Relaxed point defects in TmCuO2 (P63/mmc)

Each is one defect in a periodic cell, named by the atoms that it adds and removes. Nearby atoms may have rearranged, and its site needn't be the most stable one. Unless it was free, the lattice is the bulk crystal's, which may come from another functional.

Cu in place of one O atom (Cu19O35Tm18, charge -3), loosely relaxed in r2SCAN:
72
Lattice="10.3313 0 0 5.1656 8.9472 0 0 0 11.3294" pbc="T T T"
Tm 5.164 3.003 0.092
Tm 5.165 8.861 0.227
Tm 10.33 5.988 0.268
O 3.43 1.99 0.988
O 6.896 1.992 0.991
O 5.165 5.045 0.961
O 8.429 4.985 0.963
O 12.225 4.981 0.96
O 7.009 7.867 0.961
O 13.651 7.871 0.969
O 10.328 8.107 0.994
Cu 10.339 3.442 2.149
Cu 10.357 1.292 2.73
Cu 3.298 1.938 2.799
Cu 7.02 1.949 2.8
Cu 5.166 5.077 2.781
Cu 9.114 5.358 2.836
Cu 11.545 5.36 2.841
Cu 10.333 7.498 2.838
Cu 6.421 8.178 2.824
Cu 14.286 8.2 2.828
O 3.383 1.937 4.616
O 6.946 1.938 4.616
O 5.165 4.994 4.595
O 10.335 2.043 4.692
O 8.495 4.89 4.663
O 12.17 4.889 4.664
O 6.997 7.886 4.674
O 13.666 7.886 4.674
O 10.332 8.064 4.684
Tm 10.334 5.938 5.41
Tm 5.168 8.925 5.437
Tm 5.166 2.957 5.498
Tm 8.638 2.968 5.69
Tm 12.028 2.969 5.695
Tm 6.905 5.95 5.671
Tm 13.759 5.953 5.673
Tm 8.605 8.917 5.716
Tm 12.06 8.917 5.712
O 3.518 3.918 6.649
O 6.818 3.915 6.647
O 5.168 6.975 6.649
O 1.689 0.959 6.729
O 8.646 0.96 6.727
O 5.167 1.065 6.67
O 10.332 4.027 6.72
O 8.667 6.901 6.66
O 11.997 6.902 6.663
Cu 3.548 3.899 8.449
Cu 6.785 3.884 8.448
Cu 5.169 1.132 8.475
Cu 10.329 4.029 8.545
Cu 8.735 6.907 8.465
Cu 11.924 6.909 8.469
Cu 5.165 7.066 8.452
Cu 1.582 1 8.552
Cu 8.753 1.006 8.551
O 5.167 1.078 10.282
O 3.499 3.943 10.26
O 6.83 3.939 10.259
O 5.159 7.047 10.269
O 8.696 6.958 10.273
O 11.964 6.96 10.278
O 1.597 1.034 10.395
O 8.732 1.036 10.395
O 10.328 3.994 10.373
Tm 6.907 6.001 11.207
Tm 13.753 6.002 11.216
Tm 1.785 3.06 11.277
Tm 8.544 3.061 11.282
Tm 8.61 8.943 11.282
Tm 12.053 8.943 11.287

Cu in place of one O atom (Cu19O35Tm18, charge +2, atomic moments summing to 0.7 μB), relaxed in r2SCAN:
72
Lattice="10.3313 0 0 5.1656 8.9472 0 0 0 11.3294" pbc="T T T"
Tm 6.894 5.996 0.006
O 3.444 2.027 0.983
O 6.858 2.013 0.99
O 5.146 4.999 0.974
O 8.604 5.005 0.993
O 12.089 5.034 0.976
O 13.76 7.924 0.979
O 6.873 7.976 0.991
O 10.326 7.975 0.982
Cu 3.351 2.049 2.796
Cu 6.982 1.95 2.797
Cu 10.685 3.08 2.806
Cu 8.754 4.856 2.797
Cu 5.124 4.998 2.789
Cu 12.098 5.001 2.788
Cu 13.774 7.91 2.789
Cu 6.83 8.038 2.803
Cu 10.355 7.959 2.8
Cu 9.366 1.207 2.962
O 10.33 2.013 4.534
O 3.431 1.999 4.612
O 6.942 1.987 4.612
O 8.667 4.945 4.613
O 5.175 4.984 4.596
O 12.067 4.972 4.601
O 6.892 7.998 4.617
O 10.356 7.96 4.619
O 13.805 7.984 4.601
Tm 3.466 0.013 5.646
Tm 5.183 2.992 5.604
Tm 3.471 5.973 5.642
Tm 6.916 5.977 5.585
Tm 0.034 0.007 5.706
Tm 6.901 0.009 5.672
Tm 1.75 2.992 5.687
Tm 8.619 3.002 5.721
Tm 10.352 5.98 5.672
O 5.185 1.026 6.645
O 3.472 3.988 6.641
O 6.889 4.006 6.644
O 5.199 6.959 6.638
O 8.614 6.964 6.641
O 12.093 6.964 6.648
O 1.733 1.019 6.709
O 8.641 1.003 6.71
O 10.361 3.976 6.71
Cu 5.206 6.985 8.449
Cu 5.17 1.037 8.461
Cu 1.631 1.072 8.537
Cu 8.699 1.05 8.539
Cu 10.337 3.889 8.538
Cu 3.446 3.973 8.451
Cu 6.911 4.011 8.459
Cu 8.594 6.978 8.458
Cu 12.076 6.988 8.459
O 5.156 1.02 10.283
O 3.446 3.988 10.266
O 6.892 4.005 10.287
O 5.185 6.986 10.267
O 8.596 6.99 10.282
O 12.043 6.992 10.273
O 1.633 1.067 10.377
O 8.676 1.057 10.38
O 10.326 3.919 10.375
Tm 13.779 5.987 11.24
Tm 3.434 0.029 11.307
Tm 6.873 0.022 11.29
Tm 5.161 3 11.306
Tm 1.814 3.066 11.258
Tm 8.519 3.057 11.283
Tm 10.323 5.998 11.281
Tm 5.162 8.856 11.262

Cu in place of one O atom (Cu19O35Tm18, charge -2, atomic moments summing to 0.8 μB), loosely relaxed in r2SCAN:
72
Lattice="10.3313 0 0 5.1656 8.9472 0 0 0 11.3294" pbc="T T T"
Tm 5.161 3.002 0.066
Tm 10.331 5.984 0.185
Tm 5.166 8.873 0.221
O 3.441 1.99 0.992
O 6.891 1.998 0.982
O 5.164 5.037 0.966
O 8.467 5.023 0.973
O 12.193 5.026 0.979
O 7.001 7.872 0.963
O 13.662 7.875 0.973
O 10.327 8.048 1.01
Cu 10.29 3.418 2.159
Cu 10.381 1.281 2.758
Cu 3.312 1.934 2.803
Cu 7.013 1.953 2.792
Cu 5.168 5.076 2.789
Cu 9.017 5.306 2.831
Cu 11.623 5.279 2.829
Cu 10.322 7.624 2.836
Cu 6.453 8.161 2.825
Cu 14.278 8.198 2.826
O 3.391 1.938 4.62
O 6.941 1.941 4.609
O 5.167 4.984 4.602
O 10.337 2.043 4.685
O 8.545 4.921 4.654
O 12.115 4.918 4.652
O 6.989 7.889 4.672
O 13.675 7.889 4.663
O 10.33 8.002 4.664
Tm 5.168 2.955 5.521
Tm 10.334 5.936 5.506
Tm 5.167 8.925 5.453
Tm 8.636 2.957 5.682
Tm 12.031 2.96 5.691
Tm 6.896 5.954 5.664
Tm 13.767 5.957 5.658
Tm 8.596 8.92 5.711
Tm 12.073 8.921 5.7
O 3.504 3.931 6.642
O 6.834 3.926 6.645
O 1.692 0.96 6.722
O 5.171 1.038 6.659
O 8.643 0.962 6.723
O 10.331 4.01 6.723
O 8.655 6.907 6.663
O 12.012 6.91 6.662
O 5.166 6.971 6.65
Cu 3.525 3.918 8.448
Cu 6.8 3.912 8.45
Cu 1.583 1.012 8.548
Cu 5.171 1.078 8.468
Cu 10.333 3.996 8.546
Cu 8.714 6.92 8.465
Cu 11.948 6.923 8.465
Cu 5.165 7.065 8.457
Cu 8.75 1.013 8.551
O 5.167 1.053 10.282
O 3.477 3.949 10.264
O 6.84 3.952 10.263
O 8.689 6.963 10.271
O 11.973 6.966 10.273
O 5.162 7.052 10.276
O 1.604 1.046 10.395
O 8.726 1.041 10.398
O 10.335 3.986 10.374
Tm 6.897 6.006 11.215
Tm 13.762 6.007 11.218
Tm 3.435 0 11.283
Tm 1.785 3.057 11.305
Tm 8.541 3.059 11.275
Tm 12.062 8.945 11.293

Cu in place of one O atom (Cu19O35Tm18, charge -4, atomic moments summing to 0.7 μB), relaxed in r2SCAN:
72
Lattice="10.3313 0 0 5.1656 8.9472 0 0 0 11.3294" pbc="T T T"
Tm 3.432 0.03 0.006
Tm 6.869 0.031 0.01
Tm 5.143 2.994 0.116
Tm 1.78 3.07 0.079
Tm 10.314 5.99 0.253
Tm 5.148 8.896 0.281
O 8.406 5.01 0.902
O 3.457 2.002 1.046
O 6.851 2.011 0.993
O 12.219 5.034 0.963
O 5.154 5.069 0.951
O 6.983 7.845 0.956
O 13.648 7.868 0.983
O 10.317 8.101 1.007
Cu 10.01 3.396 2.181
Cu 8.032 1.887 2.689
Cu 10.491 1.341 2.799
Cu 2.658 1.751 2.813
Cu 5.192 5.143 2.77
Cu 11.448 5.209 2.831
Cu 9.002 5.38 2.83
Cu 10.316 7.402 2.829
Cu 6.551 8.261 2.835
Cu 14.288 8.354 2.827
O 6.976 1.928 4.493
O 3.373 1.927 4.615
O 5.187 5.009 4.581
O 8.487 4.918 4.682
O 12.166 4.872 4.676
O 6.991 7.856 4.701
O 13.718 7.862 4.655
O 10.335 8.049 4.657
O 10.408 2.025 4.799
Tm 5.198 2.927 5.39
Tm 10.342 5.934 5.415
Tm 5.189 8.918 5.473
Tm 8.63 2.945 5.596
Tm 12.082 8.938 5.611
Tm 3.435 5.939 5.663
Tm 6.911 5.933 5.725
Tm 8.622 8.925 5.692
Tm 1.736 2.963 5.761
O 5.206 1.065 6.63
O 3.59 3.912 6.649
O 6.816 3.863 6.626
O 12.014 6.924 6.64
O 8.633 0.954 6.716
O 10.319 4.033 6.722
O 8.685 6.906 6.667
O 5.161 6.959 6.669
O 1.728 0.926 6.79
Cu 5.18 1.112 8.447
Cu 6.736 3.854 8.428
Cu 11.929 6.944 8.449
Cu 8.742 0.996 8.547
Cu 3.567 3.89 8.457
Cu 10.32 4.013 8.548
Cu 8.742 6.941 8.468
Cu 5.141 7.095 8.464
Cu 1.584 0.995 8.613
O 6.769 3.964 10.231
O 5.141 1.066 10.264
O 3.452 3.94 10.27
O 8.686 7 10.271
O 11.95 6.991 10.263
O 5.134 7.106 10.275
O 8.722 1.027 10.392
O 10.335 3.97 10.385
O 1.575 1.064 10.455
Tm 8.476 3.06 11.231
Tm 6.88 6.024 11.159
Tm 13.735 6.021 11.19

Cu in place of one Tm atom (Cu19O36Tm17, charge -2), loosely relaxed in r2SCAN:
72
Lattice="10.3313 0 0 5.1656 8.9472 0 0 0 11.3294" pbc="T T T"
Tm 5.166 2.996 0.02
Tm 10.331 5.965 0.012
O 10.331 2.084 1.028
O 8.609 4.979 1.003
O 12.054 4.98 1.001
O 10.33 7.967 0.984
O 3.452 1.993 1.076
O 6.877 1.993 1.077
O 5.164 4.971 1.084
O 7.001 7.952 1.069
O 13.666 7.955 1.068
Cu 5.169 8.419 1.17
Cu 10.332 1.982 2.804
Cu 8.59 4.984 2.808
Cu 12.073 4.986 2.805
Cu 10.331 7.96 2.794
Cu 3.483 1.97 2.882
Cu 6.849 1.972 2.883
Cu 5.166 4.924 2.89
Cu 7.038 7.915 2.875
Cu 13.629 7.918 2.874
O 10.331 1.981 4.621
O 8.589 4.946 4.629
O 12.073 4.947 4.627
O 10.331 7.94 4.622
O 3.469 1.965 4.696
O 6.862 1.966 4.697
O 5.166 4.928 4.707
O 6.932 7.894 4.678
O 13.732 7.894 4.678
Tm 1.719 2.958 5.644
Tm 8.613 2.957 5.648
Tm 10.333 5.938 5.602
Tm 5.167 8.916 5.571
Tm 5.165 2.958 5.731
Tm 3.438 5.929 5.705
Tm 6.893 5.93 5.705
Tm 8.619 8.916 5.684
Tm 12.045 8.915 5.682
O 1.691 0.959 6.593
O 8.642 0.956 6.592
O 10.333 3.965 6.632
O 5.166 6.967 6.632
O 5.167 0.956 6.7
O 3.422 3.943 6.712
O 6.91 3.943 6.713
O 8.642 6.917 6.669
O 12.023 6.918 6.668
Cu 1.879 1.088 8.389
Cu 8.449 1.085 8.387
Cu 5.165 6.786 8.436
Cu 5.166 1.003 8.517
Cu 3.44 3.956 8.54
Cu 6.889 3.957 8.541
Cu 10.331 3.994 8.453
Cu 8.638 6.93 8.485
Cu 12.026 6.933 8.484
O 2.02 1.18 10.15
O 8.304 1.182 10.148
O 5.166 6.654 10.203
O 5.166 1.03 10.325
O 10.331 4 10.266
O 8.616 6.961 10.292
O 12.048 6.962 10.292
O 3.453 3.992 10.352
O 6.879 3.991 10.353
Tm 3.405 0.04 11.275
Tm 6.927 0.039 11.277
Tm 1.69 2.921 11.318
Tm 8.641 2.92 11.317
Tm 3.473 6 11.309
Tm 6.859 5.998 11.31

Cu in place of one Tm atom (Cu19O36Tm17, charge -1, atomic moments summing to 1 μB), loosely relaxed in r2SCAN:
72
Lattice="10.3313 0 0 5.1656 8.9472 0 0 0 11.3294" pbc="T T T"
Tm 1.704 2.893 0.003
Tm 10.332 5.926 0.046
Tm 6.871 6.001 0.05
Tm 13.791 6.003 0.047
Cu 5.169 8.89 0.01
O 10.329 1.773 0.947
O 3.458 1.964 1.033
O 6.872 1.964 1.035
O 8.597 4.932 1.049
O 5.164 4.952 1.046
O 6.916 7.95 1.043
O 10.332 7.938 0.999
O 13.751 7.952 1.04
O 12.066 4.933 1.05
Cu 10.327 1.815 2.767
Cu 3.462 1.967 2.848
Cu 6.874 1.971 2.848
Cu 10.34 7.943 2.809
Cu 6.882 7.955 2.838
Cu 13.783 7.956 2.836
Cu 5.165 4.942 2.87
Cu 8.57 4.958 2.862
Cu 12.093 4.961 2.863
O 10.331 1.982 4.595
O 10.331 7.924 4.634
O 3.457 1.989 4.663
O 6.873 1.991 4.663
O 5.165 4.972 4.694
O 8.598 4.976 4.681
O 12.063 4.976 4.682
O 6.89 7.915 4.658
O 13.774 7.915 4.656
Tm 1.719 2.969 5.649
Tm 8.614 2.97 5.648
Tm 5.168 8.939 5.63
Tm 8.612 8.933 5.643
Tm 12.049 8.933 5.64
Tm 5.163 2.977 5.703
Tm 3.445 5.958 5.723
Tm 6.886 5.96 5.722
Tm 10.331 5.956 5.689
O 1.717 0.982 6.633
O 8.617 0.98 6.627
O 5.168 0.969 6.663
O 3.427 3.956 6.712
O 6.904 3.955 6.706
O 10.332 3.952 6.693
O 5.165 6.979 6.728
O 8.619 6.965 6.706
O 12.044 6.966 6.704
Cu 8.573 1.001 8.447
Cu 1.759 1.005 8.453
Cu 5.168 0.977 8.481
Cu 10.329 3.94 8.525
Cu 3.403 3.952 8.538
Cu 6.925 3.952 8.532
Cu 8.616 6.921 8.529
Cu 12.043 6.921 8.528
Cu 5.167 7.084 8.557
O 1.801 1.009 10.248
O 8.521 1.015 10.24
O 5.166 0.984 10.295
O 10.331 3.943 10.344
O 3.434 3.977 10.349
O 6.897 3.979 10.342
O 8.618 6.912 10.337
O 12.046 6.912 10.335
O 5.169 7.094 10.376
Tm 8.624 2.891 11.328
Tm 5.168 2.966 11.315
Tm 8.57 8.926 11.312
Tm 12.096 8.928 11.312

One interstitial O atom (Cu38O77Tm38, charge -1, atomic moments summing to 0.9 μB), relaxed in r2SCAN:
153
Lattice="-3.4438 -5.9648 11.3294 -8.6094 -2.9824 -11.3294 1.7219 -14.9119 0" pbc="T T T"
Tm -6.879 -17.874 -10.871
O -6.894 -15.708 -10.331
O -6.733 -17.778 -8.497
Cu -6.934 -15.777 -8.501
Cu -6.885 -9.93 -8.499
Cu -8.596 -6.943 -8.483
Cu -6.82 -4.055 -8.496
O -3.452 -15.899 -6.676
O -6.903 -15.71 -6.67
O -8.631 -12.92 -6.678
O -5.165 -12.922 -6.698
O -6.896 -9.916 -6.688
O -8.609 -6.95 -6.655
O -5.173 -6.945 -6.682
O -6.738 -4.065 -6.668
Tm -6.879 -17.876 -6.123
Tm -6.891 -11.92 -5.71
Tm -3.451 -11.918 -5.685
Tm -8.619 -8.932 -5.652
Tm -5.163 -8.933 -5.676
Tm -8.607 -20.86 -5.606
Tm -8.609 -14.901 -5.591
Tm -5.173 -14.902 -5.61
Tm -6.887 -5.952 -5.596
Tm -5.174 -2.974 -5.608
O -6.883 -19.777 -4.731
O -8.535 -16.936 -4.731
O -5.247 -16.931 -4.73
O -3.427 -13.891 -4.652
O -8.6 -10.933 -4.668
O -5.173 -10.928 -4.662
O -3.443 -7.944 -4.653
O -6.884 -13.852 -4.617
O -10.327 -7.959 -4.576
O -6.88 -7.973 -4.637
O -5.122 -4.982 -4.61
Cu -6.866 -19.749 -2.909
Cu -8.521 -16.94 -2.905
Cu -5.262 -16.937 -2.901
Cu -8.58 -10.949 -2.857
Cu -10.366 -13.929 -2.832
Cu -6.873 -13.858 -2.811
Cu -3.454 -13.887 -2.842
Cu -5.19 -10.925 -2.839
Cu -1.744 -10.897 -2.847
Cu -10.439 -8.023 -2.751
Cu -6.844 -7.965 -2.829
Cu -3.454 -7.932 -2.832
Cu -5.133 -4.985 -2.803
Cu -1.714 -4.99 -2.831
Cu -3.442 -1.981 -2.842
O -6.864 -19.872 -1.083
O -8.619 -16.885 -1.074
O -5.161 -16.891 -1.071
O -10.337 -19.825 -1.044
O -1.75 -16.91 -1.039
O -10.345 -13.942 -1.024
O -6.883 -13.896 -1.001
O -3.454 -13.891 -1.031
O -8.565 -10.947 -1.049
O -5.175 -10.923 -1.015
O -1.752 -10.903 -1.034
O -6.871 -7.931 -1.019
O -3.447 -7.932 -1.01
O -0.003 -7.934 -1.006
O -5.165 -4.965 -0.991
O -1.719 -4.984 -1.013
O 0.076 -13.948 -0.946
O -10.412 -7.995 -0.927
Tm -8.613 -20.864 -0.081
Tm -6.895 -17.884 -0.065
Tm -10.333 -11.919 -0.068
Tm -0.002 -11.92 -0.069
Tm -8.615 -8.942 -0.052
Tm -10.328 -17.88 0.003
Tm -3.446 -17.879 0.006
Tm -8.607 -14.905 -0.02
Tm -5.158 -14.912 -0.021
Tm -1.709 -14.904 -0.042
Tm -6.888 -11.919 0.035
Tm -3.447 -11.916 0.004
Tm -5.168 -8.935 0.005
Tm -1.722 -8.933 0.005
Tm -6.896 -5.951 0.01
Tm -0.004 -5.952 0.032
Tm -3.446 -5.946 0.028
Tm -1.72 -2.962 -0.03
O -8.595 -18.878 0.988
O -5.191 -18.864 0.999
O -0.127 -15.964 1.008
O -10.315 -15.898 1.017
O -6.886 -15.911 0.993
O -3.451 -15.894 1.002
O -8.62 -12.924 1.006
O -5.155 -12.927 1.015
O -1.718 -12.907 1
O -10.183 -10.032 1.006
O -6.891 -9.923 1.025
O -3.449 -9.928 1.022
O -0.002 -9.931 1.01
O -1.725 -6.954 1.038
O -8.625 -6.944 1.002
O -5.175 -6.948 1.033
O -3.448 -3.957 1.024
O 0.009 -3.959 1.019
Cu -6.882 -21.85 2.829
Cu -8.616 -18.9 2.81
Cu -5.187 -18.867 2.816
Cu -0.162 -15.997 2.832
Cu -6.88 -15.899 2.812
Cu -3.398 -15.9 2.826
Cu -8.64 -12.881 2.826
Cu -5.141 -12.935 2.829
Cu -1.708 -12.914 2.825
Cu 0.001 -9.967 2.831
Cu -6.902 -9.928 2.845
Cu -3.457 -9.918 2.839
Cu -5.171 -6.937 2.849
Cu -3.424 -3.915 2.849
Cu -1.728 -6.947 2.855
O -5.168 -18.881 4.632
O -6.886 -15.891 4.631
O -3.448 -15.896 4.647
O -5.162 -12.922 4.643
O -1.712 -12.907 4.65
O -0.12 -15.979 4.657
O -6.881 -9.92 4.663
O -3.451 -9.914 4.656
O -5.149 -6.945 4.667
O -1.739 -6.94 4.673
O -3.438 -3.983 4.674
Tm -3.446 -17.888 5.648
Tm -6.888 -11.921 5.644
Tm -3.444 -11.922 5.643
Tm -5.164 -20.862 5.651
Tm -5.159 -14.908 5.664
Tm -1.712 -14.905 5.687
Tm -5.161 -8.933 5.695
Tm -1.729 -8.931 5.681
Tm -3.447 -5.947 5.725
O -3.461 -19.865 6.723
O -5.176 -16.895 6.669
O -1.762 -16.904 6.687
O -3.455 -13.895 6.689
O -5.164 -10.937 6.679
O -1.756 -10.915 6.69
O -6.877 -7.924 6.681
O -3.444 -7.944 6.746
Cu -1.758 -16.872 8.486
Cu -3.457 -13.901 8.505
Cu -3.36 -19.918 8.555
Cu -3.443 -7.838 8.578
O -3.445 -7.854 10.402

One Cu vacancy (Cu37O76Tm38, charge -1), loosely relaxed in r2SCAN:
151
Lattice="-3.4438 -5.9648 11.3294 -8.6094 -2.9824 -11.3294 1.7219 -14.9119 0" pbc="T T T"
Tm -6.888 -17.839 -11.263
O -6.887 -15.905 -10.372
Cu -6.892 -9.943 -8.499
Cu -8.601 -6.95 -8.494
Cu -6.833 -4.038 -8.496
O -8.612 -12.908 -6.687
O -5.164 -12.908 -6.688
O -6.892 -9.933 -6.684
O -8.612 -6.953 -6.676
O -5.167 -6.951 -6.686
O -6.874 -3.984 -6.684
O -6.888 -15.907 -6.62
Tm -6.887 -17.84 -5.723
Tm -8.562 -14.938 -5.728
Tm -5.213 -14.94 -5.727
Tm -6.889 -11.929 -5.665
Tm -3.45 -11.939 -5.653
Tm -8.613 -8.942 -5.665
Tm -5.167 -8.942 -5.676
Tm -6.893 -5.953 -5.652
Tm -5.164 -2.983 -5.659
Tm -8.607 -20.868 -5.645
O -8.631 -16.911 -4.653
O -6.886 -13.894 -4.651
O -3.454 -13.924 -4.658
O -5.169 -10.924 -4.651
O -6.888 -19.87 -4.648
O -5.144 -16.912 -4.647
O -8.609 -10.927 -4.646
O -10.334 -7.955 -4.645
O -6.886 -7.952 -4.65
O -3.447 -7.954 -4.649
O -5.157 -4.976 -4.643
Cu -6.889 -19.873 -2.831
Cu -8.617 -16.898 -2.841
Cu -5.146 -16.915 -2.834
Cu -10.33 -13.909 -2.84
Cu -6.878 -13.905 -2.838
Cu -3.45 -13.925 -2.845
Cu -8.613 -10.931 -2.832
Cu -5.174 -10.925 -2.835
Cu -1.718 -10.946 -2.823
Cu -10.333 -7.964 -2.826
Cu -3.453 -7.956 -2.832
Cu -6.879 -7.945 -2.835
Cu -5.164 -4.988 -2.828
Cu -1.715 -4.968 -2.832
Cu -3.44 -1.99 -2.832
O -10.334 -19.859 -1.014
O -6.899 -19.887 -1.014
O -8.611 -16.89 -1.023
O -5.161 -16.902 -1.018
O -1.728 -16.906 -1.018
O -10.332 -13.917 -1.022
O -6.885 -13.915 -1.019
O -3.45 -13.924 -1.027
O -0.019 -13.931 -1.012
O -8.602 -10.937 -1.018
O -5.168 -10.932 -1.018
O -1.71 -10.942 -1.009
O -10.314 -7.965 -1.013
O -6.881 -7.956 -1.02
O -3.445 -7.951 -1.015
O 0 -7.945 -1.019
O -5.163 -4.973 -1.013
O -1.722 -4.972 -1.015
Tm -10.33 -17.893 -0.005
Tm -6.894 -17.9 -0.019
Tm -3.445 -17.897 0.004
Tm -8.607 -14.91 -0.005
Tm -5.168 -14.915 -0.004
Tm -1.723 -14.914 -0.005
Tm -10.337 -11.919 -0.014
Tm -6.883 -11.93 0.003
Tm -3.434 -11.931 -0.016
Tm -1.717 -8.956 -0.01
Tm -8.61 -8.946 -0.003
Tm -5.164 -8.946 0.005
Tm -6.9 -5.963 -0.013
Tm -3.442 -5.965 0.007
Tm -0.002 -5.962 0.003
Tm -1.716 -2.973 -0.009
Tm -8.658 -20.903 0.059
Tm 0.048 -11.958 0.065
O -8.607 -18.871 1.016
O -5.172 -18.887 1.013
O -10.33 -15.897 1.014
O -6.889 -15.908 1.013
O -3.451 -15.91 1.017
O -0.015 -15.916 1.023
O -8.611 -12.921 1.011
O -5.16 -12.926 1.014
O -1.74 -12.933 1.02
O -10.318 -9.951 1.022
O -6.882 -9.944 1.019
O -3.442 -9.944 1.015
O -0.001 -9.925 1.021
O -8.596 -6.964 1.021
O -5.17 -6.955 1.015
O -1.721 -6.963 1.02
O -3.441 -3.976 1.016
O 0.002 -3.972 1.018
Cu -6.808 -21.891 2.832
Cu -5.172 -18.874 2.83
Cu -8.573 -18.812 2.828
Cu -0.055 -15.97 2.836
Cu -6.88 -15.917 2.831
Cu -3.447 -15.915 2.833
Cu -8.613 -12.905 2.827
Cu -5.141 -12.929 2.832
Cu -1.808 -12.944 2.83
Cu -6.89 -9.939 2.835
Cu -3.443 -9.943 2.833
Cu -0.029 -9.872 2.832
Cu -1.718 -6.976 2.837
Cu -5.188 -6.948 2.831
Cu -3.444 -3.969 2.833
O -6.873 -21.88 4.644
O -5.168 -18.887 4.648
O -6.886 -15.909 4.649
O -3.452 -15.914 4.649
O -0.013 -15.918 4.648
O -5.16 -12.926 4.65
O -1.737 -12.931 4.641
O -6.881 -9.944 4.649
O -5.168 -6.955 4.648
O -3.441 -9.941 4.651
O -1.724 -6.961 4.654
O -3.443 -3.974 4.65
Tm -5.176 -20.876 5.674
Tm -3.445 -17.899 5.67
Tm -5.168 -14.915 5.666
Tm -1.723 -14.913 5.667
Tm -6.884 -11.931 5.661
Tm -3.432 -11.929 5.674
Tm -1.716 -8.957 5.679
Tm -5.162 -8.945 5.663
Tm -3.446 -5.961 5.665
O -3.445 -19.885 6.687
O -5.166 -16.903 6.688
O -1.73 -16.903 6.687
O -3.449 -13.922 6.682
O -5.164 -10.934 6.681
O -1.712 -10.941 6.676
O -6.879 -7.955 6.682
O -3.444 -7.948 6.684
Cu -3.454 -19.9 8.505
Cu -1.732 -16.892 8.504
Cu -3.443 -13.918 8.496
Cu -3.435 -7.935 8.503
O -3.444 -7.939 10.319
